Relaxed crystal structures

In3O3N (R-3m), relaxed in HSE06:
{"group": "R-3m", "cell": {"a": 6.425, "c": 16.004}, "sites": [["In", "3a", 0, 0, 0], ["In", "6c", 0, 0, 0.3639], ["In", "9d", 0.5, 0, 0.5], ["O", "18h", 0.158, 0.842, 0.0812], ["N", "6c", 0, 0, 0.233]]}

LiC5H3O4N2·H2O (P1), relaxed in HSE06:
{"group": "P1", "cell": {"a": 5.081, "b": 5.807, "c": 6.835, "alpha": 94.88, "beta": 74.89, "gamma": 88.57}, "sites": [["Li", "1a", 0.0099, -0.0038, 0.0029], ["C", "1a", 0.3843, 0.2968, 0.7418], ["C", "1a", 0.6562, 0.2023, 0.3922], ["C", "1a", 0.759, 0.5249, 0.599], ["C", "1a", 0.8211, 0.3927, 0.4195], ["C", "1a", 0.924, 0.7269, 0.6473], ["O", "1a", 0.1191, 0.7802, 0.508], ["O", "1a", 0.1976, 0.254, 0.8857], ["O", "1a", 0.2796, 0.8218, 0.1042], ["O", "1a", 0.6926, 0.0733, 0.2332], ["O", "1a", 0.849, 0.8176, 0.8251], ["N", "1a", 0.4469, 0.1654, 0.5583], ["N", "1a", 0.5439, 0.4791, 0.7536], ["H", "1a", 0.2016, 0.7803, 0.2424], ["H", "1a", 0.3256, 0.0272, 0.5461], ["H", "1a", 0.437, 0.9063, 0.1182], ["H", "1a", 0.4935, 0.5883, 0.885], ["H", "1a", 0.9911, 0.427, 0.2952]]}

NaC5H2O5N3·2H2O (P21/m), relaxed in HSE06:
{"group": "P2_1/m", "cell": {"a": 3.774, "b": 14.914, "c": 8.946, "beta": 90.97}, "sites": [["Na", "2e", 0.2009, 0.25, 0.3277], ["C", "2e", 0.3494, 0.25, 0.7261], ["C", "4f", 0.2561, 0.1743, 0.9699], ["C", "4f", 0.3197, 0.1704, 0.8187], ["O", "2e", 0.3783, 0.25, 0.5893], ["O", "4f", 0.2261, 0.0191, 0.8208], ["O", "4f", 0.2905, 0.6466, 0.6507], ["O", "4f", 0.5243, 0.0735, 0.6412], ["N", "2e", 0.2252, 0.25, 0.0472], ["N", "4f", 0.3582, 0.0828, 0.7553], ["H", "4f", 0.235, 0.1119, 0.0313], ["H", "4f", 0.3453, 0.6356, 0.5472], ["H", "4f", 0.2816, 0.588, 0.6968]]}

NaC5H2O5N3·2H2O (P-1), relaxed in HSE06:
{"group": "P-1", "cell": {"a": 3.752, "b": 11.738, "c": 12.63, "alpha": 84.7, "beta": 95.86, "gamma": 87.03}, "sites": [["Na", "2i", 0.9631, 0.1128, 0.2288], ["C", "2i", 0.9307, 0.8308, 0.1814], ["C", "2i", 1.1262, 0.7762, 0.28], ["C", "2i", 1.2125, 0.6604, 0.2935], ["C", "2i", 1.1127, 0.5958, 0.2106], ["C", "2i", 0.9335, 0.6508, 0.1151], ["N", "2i", 0.8496, 0.7604, 0.1014], ["N", "2i", 1.2352, 0.8405, 0.3684], ["N", "2i", 1.1928, 0.4752, 0.2214], ["O", "2i", 0.8351, 0.9332, 0.1649], ["O", "2i", 1.1387, 0.941, 0.3654], ["O", "2i", 1.4258, 0.7893, 0.4444], ["O", "2i", 1.3779, 0.4323, 0.3024], ["O", "2i", 1.0753, 0.4197, 0.1502], ["O", "2i", 0.4904, 0.1858, 0.3298], ["O", "2i", 0.4005, 0.1275, 0.1026], ["H", "2i", 1.3527, 0.621, 0.3678], ["H", "2i", 0.8634, 0.6012, 0.0484], ["H", "2i", 0.3248, 0.1656, 0.0308], ["H", "2i", 0.481, 0.0503, 0.0923], ["H", "2i", 0.5201, 0.1713, 0.4069], ["H", "2i", 0.4565, 0.2685, 0.3167]]}
